Relaxed structures: amorphous SiO2/HfO2 with an oxide layer of 75% Sc and 25% Eu

Each slab has the added oxide between SiO2 below and HfO2 above. Learned potentials melted, quenched and relaxed it. DFT then relaxed only its middle, for up to 12 steps.

A slab (Eu2Hf24O108Sc6Si24), relaxed in r2SCAN:
164
Lattice="10.5 0 0 0 10.5 0 0 0 29" pbc="T T F"
O 8.038 7.598 5.328
O 1.297 8.131 5.413
O 9.515 9.741 5.35
O 1.614 5.299 5.53
O 1.598 0.231 5.578
O 8.597 4.931 5.713
O 2.584 2.646 5.827
O 6.602 9.758 5.807
Si 0.568 9.525 5.911
Si 8.099 9.102 5.957
O 4.185 0.449 6.288
O 0.085 3.268 6.325
Si 1.607 3.85 6.335
Si 8.619 6.443 6.292
Si 1.216 6.733 6.254
Si 2.69 1.112 6.41
O 10.165 6.702 6.693
Si 9.147 3.828 6.789
Si 5.559 10.349 6.946
O 7.977 2.748 6.955
O 0.426 9.484 7.537
O 2.138 6.81 7.589
O 8.351 9.051 7.569
O 6.371 1.012 7.694
O 7.773 6.522 7.664
O 2.039 4.202 7.854
O 2.243 1.185 7.98
O 9.152 0.88 8.155
Si 7.746 1.691 8.15
O 5.19 9.317 8.178
O 9.245 4.48 8.297
Si 9.56 9.828 8.325
Si 2.451 5.575 8.602
Si 8.066 5.465 8.845
O 4.051 5.562 8.847
O 4.337 2.992 8.949
O 6.657 4.666 8.924
Si 3.21 1.799 9.205
Si 5.084 4.417 9.371
O 4.06 0.555 9.715
O 7.527 2.177 9.691
Si 5.063 9.792 9.749
O 9.623 9.334 9.847
O 1.65 5.76 9.987
O 8.577 5.999 10.255
O 2.187 2.201 10.414
O 6.425 10.445 10.44
O 4.542 8.662 10.738
Si 6.992 1.368 10.999
O 5.026 4.558 10.992
Si 1.524 6.058 11.54
O 0.066 0.931 11.608
Si 1.625 1.331 11.675
Sc 9.353 9.831 11.671
Si 8.972 5.511 11.754
O 6.054 2.346 11.873
O 9.015 3.931 12.011
O 2.531 0.117 12.092
O 8.134 0.944 12.072
O 10.474 6.133 12.062
O 2.087 7.425 12.169
Si 5.339 3.715 12.326
Sc 3.467 8.941 12.348
O 2.164 4.904 12.472
O 7.948 6.376 12.657
O 1.409 2.45 12.913
Sc 9.518 2.271 12.998
O 3.999 3.176 13.069
Si 2.486 3.6 13.343
O 9.897 8.725 13.29
O 6.101 4.683 13.376
Si 6.907 6.054 13.852
Sc 0.984 7.137 14.04
O 4.423 9.377 14.021
O 5.968 7.334 14.136
O 9.706 0.619 14.488
Si 10.301 9.596 14.618
O 1.361 9.117 14.713
O 9.351 3.267 14.81
Si 5.689 8.799 14.832
O 2.241 3.809 14.924
O 7.018 9.706 14.948
O 2.723 6.786 14.983
O 7.727 5.694 15.168
O 0.202 5.824 15.319
Hf 0.368 4.035 15.857
O 7.182 2.064 16.02
O 9.631 9.149 16.026
Hf 8.192 0.296 16.13
Hf 7.707 4.014 16.122
Sc 3.375 5.255 16.126
O 5.293 4.749 16.325
Eu 2.82 8.573 16.359
O 5.086 8.749 16.368
O 9.387 4.235 17.274
O 1.598 4.43 17.516
O 3.701 6.61 17.612
O 1.619 10.165 17.636
O 6.892 0.059 17.791
O 9.355 0.387 17.8
Eu 5.594 2.08 17.793
O 1.293 7.482 17.861
O 6.931 4.015 18.012
O 9.207 7.393 17.959
Hf 10.376 9.089 18.148
Sc 10.46 5.849 18.208
O 6.354 7.266 18.213
O 4.237 0.436 18.302
Hf 5.481 9.155 18.344
O 4.118 3.599 18.379
Hf 5.306 5.457 18.397
Hf 2.534 0.134 19.337
O 3.757 8.784 19.308
Hf 2.493 3.929 19.414
Hf 8.148 0.489 19.528
Hf 2.606 7.165 19.458
Hf 7.924 7.311 19.515
Hf 8.15 3.809 19.622
O 9.2 2.173 19.727
O 9.111 5.56 19.696
O 9.071 9.152 19.71
O 1.855 2.036 19.763
O 6.619 2.019 19.848
O 1.249 5.573 19.896
O 3.824 5.58 19.856
O 1.255 9.06 19.94
O 6.598 5.508 20.018
O 6.586 9.113 19.998
O 2.493 0.309 21.591
O 7.744 0.309 21.596
O 2.491 3.809 21.593
O 7.743 3.809 21.597
O 2.494 7.309 21.59
O 7.745 7.308 21.596
O 5.216 0.309 21.788
O 10.465 0.309 21.784
O 5.213 3.807 21.787
O 10.463 3.81 21.788
O 5.218 7.308 21.787
O 10.465 7.31 21.787
Hf 1.079 2.06 22.075
Hf 6.331 2.059 22.08
Hf 1.079 5.561 22.074
Hf 6.33 5.557 22.078
Hf 1.081 9.059 22.073
Hf 6.332 9.058 22.077
Hf 3.744 0.307 23.177
Hf 8.996 0.307 23.179
Hf 3.743 3.807 23.178
Hf 8.994 3.808 23.182
Hf 3.744 7.308 23.175
Hf 8.995 7.309 23.18
O 2.448 2.061 23.55
O 2.447 5.563 23.549
O 2.449 9.062 23.547
O 4.89 2.058 23.605
O 7.7 2.061 23.555
O 10.142 2.057 23.601
O 4.888 5.557 23.6
O 7.698 5.56 23.554
O 10.141 5.559 23.602
O 4.89 9.057 23.6
O 7.699 9.061 23.553
O 10.142 9.059 23.6

A slab (Eu2Hf24O108Sc6Si24), relaxed in r2SCAN:
164
Lattice="10.5 0 0 0 10.5 0 0 0 29" pbc="T T F"
O 6.117 7.909 5.419
O 3.55 8.438 5.358
O 8.722 7.001 5.59
O 0.806 8.001 5.552
O 2.307 5.9 5.799
O 5.354 0.035 6.017
Si 2.321 7.546 5.98
Si 4.986 8.916 6.044
O 6.654 5.325 6.06
Si 7.18 6.887 6.15
O 6.625 2.439 6.421
Si 10.06 7.42 6.456
Si 6.469 0.862 6.942
O 7.717 10.283 6.886
O 0.992 3.598 6.993
Si 6.401 3.985 7.003
Si 1.484 5.181 7.047
O 0.138 6.085 7.217
O 9.618 8.591 7.508
O 4.889 4.062 7.572
O 7.299 7.582 7.636
O 2.421 7.739 7.595
O 4.834 8.659 7.651
Si 8.091 9.01 7.873
O 7.447 4.266 8.202
Si 1.266 2.675 8.328
O 2.571 5.163 8.273
O 0.709 1.144 8.44
Si 3.432 8.661 8.445
O 2.777 10.134 8.437
O 2.889 2.609 8.519
O 6.251 1.048 8.566
Si 3.678 4.028 8.639
O 7.853 9.632 9.363
Si 1.625 0.204 9.466
O 0.661 3.599 9.475
Si 7.207 5.122 9.605
O 5.959 6.159 9.569
O 3.752 7.659 9.721
Si 6.939 0.378 9.908
O 8.464 6.083 9.936
O 4.039 4.665 10.073
O 0.871 9.408 10.134
Si 4.473 6.266 10.223
O 2.128 1.084 10.71
O 7.782 1.523 10.711
O 6.997 4.036 10.819
Si 0.395 4.243 10.88
O 0.319 5.863 10.871
O 5.903 10.243 11.017
Si 9.375 6.568 11.182
O 9.481 3.54 11.303
O 9.399 8.21 11.338
Si 7.985 2.937 11.509
Si 0.187 9.225 11.606
O 4.4 6.394 11.803
O 1.296 3.777 12.126
O 10.353 0.205 12.214
Sc 1.382 1.752 12.398
O 8.88 6.067 12.627
Si 5.877 9.918 12.618
O 1.056 8.375 12.73
O 5.613 8.321 13.016
O 7.956 2.819 13.132
Si 4.941 6.77 13.239
O 4.641 0.206 13.31
O 7.342 10.116 13.287
O 6.301 5.979 13.647
O 2.821 2.158 13.802
Eu 7.885 7.848 13.772
Eu 10.169 4.352 13.889
Sc 9.108 0.672 14.005
O 0.217 2.101 14.142
Si 4.267 1.506 14.223
O 5.433 2.546 14.296
O 3.809 6.489 14.321
Si 0.559 8.253 14.312
O 9.735 9.212 14.356
Sc 6.628 4.125 14.479
O 10.367 6.815 14.791
O 8.456 4.717 15.248
O 1.822 8.656 15.242
O 3.672 0.914 15.653
Hf 1.768 2.295 15.703
O 0.907 4.091 15.856
O 8.931 0.751 15.98
O 7.593 7.62 16
O 5.623 4.611 16.17
Sc 4.175 6.066 16.222
Hf 3.317 9.513 16.249
Hf 8.958 6.267 16.328
O 4.685 8.053 16.278
O 0.988 0.684 16.45
Si 10.027 0.354 17.091
O 2.363 2.866 17.63
O 2.653 6.144 17.738
O 10.02 9.306 17.689
O 4.863 10.042 17.727
O 10.391 6.285 17.776
O 7.86 5.674 17.881
Hf 6.038 8.192 17.86
O 2.391 9.347 17.923
O 5.002 2.56 17.964
O 7.495 2.646 18.01
Sc 1.25 4.553 17.987
O 5.317 6.239 18.044
O 7.339 9.751 18.023
Hf 6.186 4.302 18.159
Hf 6.214 0.996 18.427
Sc 1.008 7.908 18.39
O 9.809 1.125 18.539
O 10.07 4.202 19.211
Hf 3.506 2.655 19.388
Hf 8.768 9.425 19.424
Hf 8.836 2.648 19.473
Hf 9.002 6.014 19.495
Hf 3.778 6.22 19.486
O 4.794 8.119 19.477
Hf 3.593 9.814 19.52
O 4.77 4.396 19.619
O 7.535 7.796 19.708
O 2.286 4.42 19.848
O 10.034 7.836 19.783
O 2.343 0.927 19.926
O 4.876 0.911 19.874
O 7.638 0.858 19.968
O 7.568 4.372 19.965
O 2.312 7.798 19.962
O 3.456 2.626 21.566
O 8.705 2.623 21.565
O 3.457 6.115 21.565
O 8.706 6.12 21.564
O 3.459 9.616 21.56
O 8.712 9.618 21.564
O 0.926 2.619 21.756
O 6.177 2.62 21.759
O 0.927 6.118 21.756
O 6.178 6.118 21.761
O 0.932 9.619 21.763
O 6.182 9.617 21.753
Hf 2.043 0.87 22.045
Hf 7.295 0.87 22.041
Hf 2.046 4.369 22.047
Hf 7.295 4.369 22.047
Hf 2.046 7.867 22.043
Hf 7.298 7.868 22.047
Hf 9.957 2.619 23.15
Hf 4.711 9.616 23.145
Hf 4.708 2.619 23.152
Hf 4.709 6.117 23.153
Hf 9.96 6.118 23.15
Hf 9.959 9.617 23.152
O 3.412 0.871 23.516
O 8.659 0.872 23.517
O 3.413 4.376 23.526
O 8.664 4.376 23.523
O 3.416 7.869 23.515
O 8.666 7.87 23.522
O 0.602 0.87 23.574
O 5.853 0.866 23.566
O 0.607 4.366 23.573
O 5.857 4.365 23.577
O 0.608 7.866 23.573
O 5.858 7.87 23.573

A slab (Eu2Hf24O108Sc6Si24), relaxed in r2SCAN:
164
Lattice="10.5 0 0 0 10.5 0 0 0 29" pbc="T T F"
O 10.174 3.996 5.353
O 0.719 6.55 5.421
O 10.313 9.225 5.514
O 9.475 1.37 5.745
O 7.575 3.194 5.655
O 2.319 4.42 5.732
O 6.128 1.006 5.831
O 4.923 3.544 6.006
Si 0.816 5 5.986
Si 9.132 2.937 6.062
Si 0.765 8.012 6.125
O 2.261 8.677 6.185
Si 6.217 2.586 6.332
O 4.152 6.164 6.274
Si 10.264 0.127 6.398
O 5.412 8.695 6.408
Si 3.755 4.588 6.505
O 3.888 0.28 6.585
O 1.303 0.606 6.614
Si 5.433 10.312 6.726
Si 2.505 10.096 6.987
Si 4.936 7.294 7.151
O 0.504 5.069 7.584
O 6.242 6.45 7.598
O 9.269 3.171 7.666
O 0.287 7.834 7.669
O 9.679 10.195 7.861
O 6.409 2.52 7.958
O 8.171 8.088 8.019
O 3.454 4.271 8.068
O 6.099 10.469 8.208
Si 9.619 8.668 8.419
Si 9.75 4.507 8.451
O 4.032 7.667 8.455
O 8.523 5.543 8.577
Si 7.463 6.754 8.59
O 2.544 9.824 8.579
Si 6.594 1.3 9.019
Si 3.351 8.7 9.456
O 8.096 1.238 9.634
Si 3.162 4.277 9.659
O 2.03 3.115 9.815
O 10.191 4.242 9.984
O 9.929 8.615 9.968
O 7.006 6.932 10.112
O 4.289 9.756 10.139
O 5.737 1.3 10.413
O 2.717 5.678 10.371
O 4.475 3.83 10.529
O 2.412 8.092 10.62
O 10.402 1.784 10.657
Si 0.706 3.239 10.76
Eu 0.803 9.965 10.829
Si 8.836 1.342 11.081
Si 5.363 10.377 11.1
O 6.542 9.294 11.224
O 4.752 7.287 11.259
Si 6.323 7.671 11.357
Si 3.222 6.758 11.566
O 9.231 10.486 11.84
O 7.965 2.238 12.102
Si 4.576 3.939 12.139
O 1.158 3.497 12.25
O 4.622 0.108 12.5
O 6.107 3.944 12.636
O 3.808 5.292 12.622
O 6.965 7.237 12.756
O 3.842 2.65 12.882
O 2.717 7.347 13.036
O 1.19 10.059 12.982
Si 7.082 2.835 13.322
Si 4.49 1.292 13.589
Sc 9.826 10.476 13.82
Sc 1.635 2.461 13.92
O 6.018 1.728 14.018
O 10.213 1.961 13.994
O 8.952 8.662 14.026
Si 7.442 7.99 14.126
Sc 2.452 9.253 14.293
O 3.3 0.775 14.533
O 7.963 3.467 14.498
Hf 3.305 5.91 14.624
O 6.441 9.146 14.635
O 2.175 4.25 14.907
O 4.994 5.449 15.297
O 7.765 6.875 15.252
O 2.791 7.652 15.536
O 8.792 0.447 15.645
O 0.871 9.437 15.688
Hf 9.369 2.402 15.871
O 1.137 1.973 16.038
Eu 7.006 4.987 16.014
Sc 9.253 8.529 16.121
Sc 6.62 10.228 16.356
O 10.194 4.249 16.657
O 10.262 6.914 16.696
Hf 1.839 3.752 16.847
O 7.73 2.941 16.995
Hf 1.547 7.692 17.148
O 4.865 9.871 17.149
O 7.683 8.789 17.245
O 3.566 2.957 17.279
O 2.516 5.769 17.267
Hf 0.951 0.286 17.387
O 9.932 1.825 17.873
O 7.819 5.67 18.037
O 2.339 9.337 17.995
O 10.042 9.498 17.976
Hf 9.837 5.493 18.203
O 7.09 0.521 18.352
O 1.825 1.471 18.802
Hf 7.729 2.312 18.883
O 1.089 4.156 18.861
Hf 4.361 9.294 18.896
O 0.828 6.779 18.957
Hf 4.122 2.439 19.057
O 5.947 3.047 19.054
Hf 8.224 9.48 19.075
O 6.186 8.425 19.303
Hf 2.507 5.809 19.383
Hf 0.28 2.401 19.599
Sc 6.978 6.641 19.569
O 9.167 3.84 19.693
O 3.661 7.419 19.657
O 4.171 0.556 19.809
O 8.719 7.564 19.805
O 9.129 0.814 19.917
O 3.623 4.187 19.874
O 2.356 2.382 21.454
O 7.607 2.384 21.459
O 2.347 5.867 21.457
O 7.597 5.868 21.459
O 2.354 9.371 21.456
O 7.606 9.371 21.457
O 10.13 2.373 21.649
O 10.13 9.368 21.646
O 4.881 2.377 21.652
O 4.873 5.876 21.658
O 10.124 5.87 21.654
O 4.876 9.373 21.653
Hf 3.766 0.626 21.941
Hf 9.017 0.62 21.939
Hf 3.76 4.124 21.944
Hf 9.007 4.12 21.945
Hf 3.76 7.623 21.945
Hf 9.012 7.619 21.942
Hf 1.098 2.373 23.037
Hf 6.349 2.376 23.042
Hf 1.093 5.868 23.041
Hf 6.344 5.873 23.045
Hf 1.097 9.368 23.037
Hf 6.347 9.373 23.039
O 2.388 0.625 23.405
O 7.64 0.625 23.406
O 2.384 4.122 23.415
O 7.634 4.124 23.42
O 2.385 7.621 23.412
O 7.637 7.621 23.41
O 5.2 0.624 23.467
O 10.449 0.618 23.464
O 5.193 4.124 23.473
O 10.443 4.12 23.471
O 5.195 7.628 23.474
O 10.445 7.621 23.469

A slab (Eu2Hf24O108Sc6Si24), relaxed in r2SCAN:
164
Lattice="10.5 0 0 0 10.5 0 0 0 29" pbc="T T F"
O 3.506 0.895 5.238
O 6.03 0.002 5.365
O 0.724 1.404 5.388
O 8.492 1.073 5.466
O 3.828 8.836 5.677
Si 4.524 10.298 5.901
Si 2.151 1.126 6.121
Si 9.848 1.529 6.245
O 1.508 7.546 6.238
Si 7.138 0.727 6.311
O 7.426 4.479 6.294
O 4.62 3.964 6.35
O 1.972 4.996 6.447
O 9.909 5.659 6.528
O 9.697 3.078 6.652
Si 2.565 8.672 6.721
O 1.912 10.171 6.843
O 6.497 2.115 6.881
Si 0.924 6.165 6.912
O 2.488 2.455 7.017
Si 6.124 3.7 6.953
Si 3.104 3.962 7.017
Si 8.919 4.444 7
O 4.598 0.019 7.539
O 7.571 10.186 7.494
O 9.974 0.565 7.558
O 3.237 8.404 8.195
Si 8.942 10.105 8.376
O 6.092 4.233 8.496
O 3.309 4.565 8.482
O 0.801 6.593 8.481
O 8.658 4.427 8.618
O 9.435 8.549 8.611
Si 4.135 9.627 8.824
Si 0.065 7.712 9.43
Si 7.349 4.042 9.476
O 5.453 9.035 9.579
O 8.791 0.244 9.838
O 7.481 2.524 9.943
O 3.257 10.287 9.997
Si 3.015 4.333 10.084
O 1.097 8.778 10.097
O 2.948 2.725 10.539
O 1.485 4.822 10.516
O 9.723 7.093 10.673
Si 7.905 1.21 10.777
O 7.172 4.997 10.775
O 4.124 5.103 10.916
Si 2.032 9.769 10.939
Si 6.152 9.39 10.998
O 6.473 0.467 11.075
O 7.525 8.554 11.161
O 1.375 0.672 11.395
O 9.564 4.378 11.649
Si 2.19 2.023 11.796
Si 8.78 7.779 11.822
Si 0.663 4.533 11.877
Si 8.159 4.973 12.089
O 8.605 1.528 12.161
O 5.179 9.075 12.237
O 2.552 8.995 12.297
O 1.106 3.061 12.456
O 8.108 6.508 12.599
Eu 5.234 5.309 12.72
O 9.648 8.619 12.877
O 3.145 1.629 13.045
O 0.894 5.687 12.971
Si 3.906 8.672 13.135
O 7.304 4.186 13.194
O 4.095 7.089 13.496
Eu 7.493 2.053 13.893
O 4.129 3.95 13.887
Si 3.853 2.435 14.306
O 5.261 1.646 14.529
Si 0.713 5.764 14.612
Hf 0.132 8.659 14.576
O 4.033 9.262 14.656
O 0.229 0.117 14.892
O 9.672 6.261 14.937
O 1.516 7.188 14.957
Sc 0.772 2.242 15.086
O 6.144 6.014 15.087
O 7.38 0.234 15.232
O 0.977 4.289 15.162
O 9.22 2.267 15.308
Hf 4.742 7.292 15.507
O 2.836 2.29 15.583
Sc 5.372 0.051 15.828
Sc 7.972 6.043 15.917
O 6.115 8.532 16.078
O 9.407 8.748 16.069
Hf 9.009 0.367 16.222
O 0.577 1.871 17.203
O 5.109 1.369 17.358
O 8.042 4.531 17.434
O 4.305 6.93 17.408
O 8.05 1.834 17.63
O 7.946 7.131 17.649
Sc 2.598 3.171 17.669
O 4.432 4.111 17.735
O 0.902 7.176 17.808
O 4.429 9.472 17.819
O 0.823 9.698 17.762
O 7.981 9.764 17.839
O 0.866 4.336 17.875
Sc 6.186 3 18.036
Hf 9.677 3.159 17.997
Hf 9.753 8.317 18.147
Hf 6.229 8.374 18.12
Sc 2.605 8.319 18.179
O 2.736 1.603 18.939
Hf 0.987 0.534 19.199
Hf 4.481 0.496 19.174
Hf 4.377 5.566 19.177
Hf 7.9 5.7 19.249
Hf 0.992 5.758 19.272
Hf 7.937 0.612 19.358
O 9.771 1.679 19.44
O 6.097 6.834 19.359
O 2.764 6.843 19.492
O 9.621 6.819 19.527
O 6.195 1.673 19.58
O 9.51 4.306 19.679
O 2.689 4.354 19.681
O 6.245 4.363 19.654
O 6.212 9.645 19.704
O 9.678 9.623 19.739
O 2.648 9.688 19.724
O 0.931 5.525 21.349
O 4.417 5.526 21.35
O 7.921 5.524 21.345
O 0.93 0.276 21.353
O 4.425 0.274 21.357
O 7.929 0.275 21.359
O 7.933 2.999 21.547
O 7.926 8.249 21.542
O 0.925 8.25 21.545
O 0.931 2.998 21.552
O 4.428 2.998 21.55
O 4.424 8.249 21.551
Hf 2.679 4.116 21.838
Hf 6.178 4.115 21.831
Hf 9.682 4.113 21.834
Hf 2.674 9.366 21.838
Hf 6.176 9.366 21.841
Hf 9.677 9.366 21.837
Hf 0.931 1.527 22.941
Hf 4.43 1.529 22.941
Hf 7.931 1.532 22.941
Hf 0.924 6.78 22.935
Hf 4.422 6.777 22.935
Hf 7.923 6.779 22.93
O 2.677 0.235 23.313
O 6.179 0.236 23.314
O 9.684 0.236 23.311
O 2.675 5.486 23.311
O 6.172 5.486 23.3
O 9.675 5.488 23.301
O 2.681 2.678 23.368
O 6.182 2.679 23.361
O 9.68 2.679 23.368
O 2.671 7.929 23.364
O 6.176 7.926 23.363
O 9.672 7.928 23.362

A slab (Eu2Hf24O108Sc6Si24), relaxed in r2SCAN:
164
Lattice="10.5 0 0 0 10.5 0 0 0 29" pbc="T T F"
O 4.682 3.587 5.419
O 3.889 1.062 5.503
O 7.399 4.626 5.531
O 5.248 6.187 5.496
O 4.439 8.883 5.593
O 0.279 1.008 5.935
O 2.062 2.992 5.855
Si 5.783 4.693 5.914
Si 3.622 2.554 6.142
O 9.86 3.636 6.107
O 8.658 9.953 6.192
O 9.553 6.292 6.265
Si 5.192 7.603 6.291
Si 4.602 10.347 6.3
Si 0.587 2.57 6.427
Si 8.778 4.847 6.431
O 6.201 0.14 6.468
O 6.732 8.081 6.568
O 0.325 8.695 6.702
Si 10.162 10.208 6.733
Si 7.301 9.563 6.97
Si 10.303 7.266 7.356
O 5.727 4.439 7.506
O 4.367 7.405 7.661
O 3.867 2.398 7.761
O 4.069 10.345 7.845
O 0.714 2.523 8.043
O 8.222 4.952 7.978
O 1.017 6.368 7.972
O 10.142 0.188 8.287
O 9.318 7.638 8.6
O 7.586 9.566 8.573
Si 6.739 4.906 8.664
Si 4.22 1.172 8.787
O 8.692 2.054 8.972
O 5.85 1.376 9.112
Si 10.347 1.604 9.054
Si 4.479 6.776 9.134
O 5.968 6.138 9.258
O 3.147 5.914 9.438
Si 1.538 6.385 9.505
Si 8.467 8.585 9.603
Si 7.219 2.129 9.663
O 6.831 3.721 9.767
O 1.365 7.865 10.12
O 3.5 1.552 10.214
O 0.791 5.265 10.322
O 4.722 7.77 10.441
O 0.434 1.735 10.491
O 7.424 7.79 10.563
O 9.579 9.16 10.637
Eu 1.681 3.419 10.841
O 7.401 1.511 11.153
Si 0.48 8.589 11.307
Si 6.054 7.483 11.379
Si 4.096 1.851 11.745
O 4.781 3.341 11.746
O 6.009 5.924 11.974
O 1.335 9.696 12.061
O 4.819 0.521 12.229
O 0.215 7.509 12.545
O 2.716 2.126 12.593
O 0.543 3.912 12.62
O 6.047 8.652 12.572
Si 7.667 1.973 12.665
Si 5.741 4.423 12.665
O 7.089 3.487 12.858
O 9.204 2.032 13.088
Si 5.744 10.124 13.225
O 6.963 0.742 13.552
Si 10.241 3.077 13.739
Sc 0.411 5.823 13.68
Sc 1.23 8.985 13.95
O 5.144 4.661 14.106
Si 2.421 1.74 14.182
O 2.26 5.578 14.211
O 2.442 0.151 14.326
O 0.874 2.191 14.577
O 9.644 4.289 14.619
O 5.164 9.842 14.692
O 10.226 9.873 14.806
O 3.654 2.2 15.074
O 0.461 7.048 15.368
O 2.748 8.461 15.397
O 7.829 6.563 15.603
Sc 6.334 7.819 15.694
Sc 4.577 3.843 15.819
O 7.635 9.35 15.791
Sc 6.921 0.815 15.888
O 8.764 1.784 15.915
Hf 2.458 6.511 15.906
O 6.24 2.715 15.985
Sc 9.295 8.186 16.015
O 4.531 6.617 16.092
Hf 3.533 10.192 16.052
Eu 7.955 4.225 16.154
Hf 10.444 0.747 16.273
O 1.984 1.039 16.848
O 2.872 4.525 16.913
O 5.35 0.038 17.194
O 10.447 9.464 17.187
O 5.891 4.749 17.583
O 6.157 7.893 17.721
O 9.494 4.398 17.861
O 2.92 9.545 17.866
Hf 4.779 6.491 18.096
O 2.641 6.685 18.083
O 8.867 7.73 18.052
O 9.727 1.091 18.293
Hf 2.566 1.045 18.797
O 3.962 2.668 18.77
Hf 2.466 4.291 18.858
O 1.269 2.645 19.031
Hf 9.537 6.174 19.047
Hf 5.776 9.463 18.954
Hf 9.649 9.471 18.988
O 7.564 2.672 19.057
Hf 5.805 3.518 19.146
Hf 9.56 2.853 19.153
Hf 2.349 8.332 19.3
O 0.422 7.784 19.448
O 4.396 7.936 19.503
O 7.689 10.044 19.487
O 4.304 5.086 19.598
O 0.78 5.173 19.627
O 1.076 10.321 19.625
O 4.261 0.157 19.678
O 7.827 5.455 19.686
O 2.539 3.899 21.216
O 6.037 3.899 21.216
O 9.533 3.901 21.219
O 2.548 9.149 21.213
O 6.049 9.149 21.217
O 9.544 9.151 21.213
O 2.541 1.179 21.406
O 6.042 1.177 21.413
O 9.541 1.181 21.41
O 2.542 6.428 21.41
O 6.044 6.428 21.413
O 9.543 6.429 21.412
Hf 0.791 0.066 21.692
Hf 4.291 0.065 21.696
Hf 7.792 0.064 21.7
Hf 0.791 5.315 21.699
Hf 4.292 5.315 21.697
Hf 7.791 5.314 21.701
Hf 2.539 2.65 22.8
Hf 6.038 2.652 22.802
Hf 9.538 2.651 22.803
Hf 2.545 7.903 22.798
Hf 6.046 7.902 22.803
Hf 9.545 7.902 22.8
O 0.791 1.503 23.223
O 4.286 1.507 23.222
O 7.79 1.504 23.227
O 0.784 3.946 23.173
O 4.287 3.949 23.174
O 7.782 3.946 23.177
O 0.795 6.756 23.227
O 4.294 6.758 23.222
O 7.796 6.754 23.228
O 0.794 9.198 23.166
O 4.296 9.2 23.174
O 7.797 9.198 23.176

A slab (Eu2Hf24O108Sc6Si24), relaxed in r2SCAN:
164
Lattice="10.5 0 0 0 10.5 0 0 0 29" pbc="T T F"
O 6.337 0.711 5.347
O 6.951 3.549 5.277
O 4.456 2.57 5.648
O 8.089 6.135 5.603
O 9.718 8.455 5.66
Si 6.037 2.273 5.789
O 7.079 8.586 5.829
O 1.895 8.942 5.811
O 0.237 0.528 5.954
Si 7.242 4.876 6.25
Si 8.378 7.651 6.195
O 2.039 2.406 6.284
O 3.613 6.975 6.339
Si 0.393 9.435 6.253
O 4.548 9.423 6.319
Si 6.135 9.835 6.268
O 5.799 5.492 6.643
Si 3.227 8.515 6.666
O 9.952 2.892 6.775
Si 0.662 1.818 6.86
Si 3.451 2.865 6.903
O 3.433 4.455 7.186
Si 4.321 5.8 7.209
O 6.229 2.314 7.386
O 8.01 4.345 7.594
O 8.595 7.397 7.782
O 6.647 10.227 7.766
O 0.296 9.447 7.866
Si 8.977 3.139 8.058
O 2.76 8.645 8.24
O 3.767 2.085 8.321
Si 6.831 1.205 8.387
O 0.946 1.65 8.471
O 8.358 1.677 8.489
O 4.397 6.359 8.706
Si 1.286 8.733 8.928
O 0.512 7.299 9.104
Si 9.372 7.668 9.206
O 9.528 3.66 9.484
O 5.86 1.446 9.705
O 4.257 3.974 9.674
Si 4.37 2.35 9.822
Si 1.519 1.078 9.915
O 9.394 9.191 9.904
O 1.548 9.922 10.033
Si 4.118 5.517 10.104
O 3.075 1.547 10.521
O 8.575 7.104 10.557
O 7.253 4.071 10.848
Si 8.785 3.478 10.917
O 2.751 5.774 10.986
O 0.615 1.672 11.055
Si 8.54 8.65 11.238
O 7.202 9.502 11.2
O 5.263 5.605 11.27
O 8.498 1.977 11.456
O 5.076 2.745 11.598
Sc 6.686 0.806 11.685
Si 5.925 4.186 11.718
O 9.579 4.441 11.906
O 4.943 0.051 12.332
Eu 10.029 0.719 12.616
Si 2.521 5.723 12.619
Sc 3.581 1.403 12.685
O 9.321 8.935 12.676
O 1.021 5.464 13.11
O 3.437 4.486 13.309
Si 9.964 5.081 13.329
O 3.031 7.102 13.273
O 6.102 4.303 13.375
O 1.757 1.032 13.537
O 7.572 0.712 13.566
O 9.043 6.375 13.781
O 6.827 8.347 14.047
Sc 5.558 9.939 14.198
Si 4.714 4.649 14.311
O 4.355 1.248 14.47
O 9.51 4.027 14.466
Hf 8.535 8.207 14.645
O 4.988 6.191 14.721
Si 3.717 7.292 14.758
O 10.209 1.215 14.898
O 4.186 8.779 14.954
Si 1.347 1.221 15.109
Eu 7.646 4.902 15.166
Sc 8.246 1.134 15.323
O 4.905 3.776 15.635
O 1.962 2.598 15.814
O 2.737 6.675 15.888
O 6.313 0.336 16.002
O 1.771 10.461 16.04
O 8.513 9.694 16.125
Sc 4.865 1.821 16.179
O 7.683 2.931 16.313
O 8.039 6.845 16.257
O 3.455 1.337 17.724
Hf 2.141 3.038 17.731
Sc 2.294 6.906 17.733
Hf 7.172 10.146 17.75
O 0.827 8.429 17.834
O 6.041 8.432 17.837
O 1.316 4.906 17.88
O 3.377 8.655 17.859
Hf 2.063 10.148 17.947
O 0.862 1.529 17.972
O 6.006 1.574 18.031
O 6.622 4.979 18.026
Hf 7.456 6.961 18.149
Hf 7.431 3.017 18.261
O 8.47 1.12 18.49
O 8.412 8.765 18.724
O 3.814 3.484 18.953
O 9.19 6.388 19.013
O 3.844 6.513 19.108
O 9.165 3.488 19.155
Hf 0.058 4.979 19.433
Hf 5.081 5.002 19.443
Hf 10.198 8.286 19.408
Hf 4.696 8.514 19.365
Hf 4.655 1.405 19.475
Hf 10.141 1.606 19.464
O 3.495 10.267 19.716
O 0.599 10.204 19.796
O 6.069 10.227 19.794
O 1.063 3.171 19.922
O 1.032 6.738 19.947
O 6.254 6.776 19.932
O 6.211 3.209 19.976
O 5.016 1.476 21.547
O 10.268 1.475 21.541
O 5.017 4.975 21.548
O 10.268 4.976 21.542
O 5.018 8.474 21.547
O 10.268 8.474 21.543
O 2.295 1.47 21.742
O 7.543 1.47 21.743
O 2.295 4.971 21.741
O 7.544 4.971 21.742
O 2.296 8.47 21.739
O 7.546 8.47 21.743
Hf 1.183 3.22 22.026
Hf 6.431 3.221 22.031
Hf 1.182 6.72 22.025
Hf 6.432 6.72 22.031
Hf 1.183 10.22 22.026
Hf 6.432 10.219 22.032
Hf 3.768 1.469 23.132
Hf 9.02 1.47 23.126
Hf 3.767 4.97 23.131
Hf 9.019 4.97 23.128
Hf 3.767 8.469 23.13
Hf 9.02 8.468 23.129
O 5.064 3.222 23.505
O 10.315 3.221 23.498
O 5.063 6.723 23.505
O 10.316 6.723 23.5
O 5.063 10.222 23.504
O 10.315 10.224 23.499
O 2.622 3.221 23.553
O 7.875 3.221 23.553
O 2.622 6.72 23.552
O 7.874 6.719 23.556
O 2.623 10.22 23.554
O 7.875 10.22 23.555
